Relaxed crystal structures

Li4AgF5 (C2/m), relaxed in r2SCAN:
{"group": "C2/m", "cell": {"a": 9.498, "b": 2.832, "c": 8.053, "beta": 115.68}, "sites": [["Li", "4i", 0.1751, 0, 0.7348], ["Li", "4i", 0.3989, 0, 0.595], ["Ag", "2a", 0, 0, 0], ["F", "2c", 0, 0, 0.5], ["F", "4i", 0.2098, 0, 0.3326], ["F", "4i", 0.4045, 0, 0.1714]]}

Li2HF (R-3m), relaxed in r2SCAN:
{"group": "R-3m", "cell": {"a": 2.825, "c": 13.956}, "sites": [["F", "3a", 0, 0, 0], ["H", "3b", 0, 0, 0.5], ["Li", "6c", 0, 0, 0.251]]}

Li2SiF6 (P-31m), no spin, relaxed in r2SCAN:
{"group": "P-31m", "cell": {"a": 4.698, "c": 4.239}, "sites": [["Si", "1a", 0, 0, 0], ["Li", "2d", "1/3", "2/3", 0.5], ["F", "6k", 0.2958, 0, 0.2308]]}
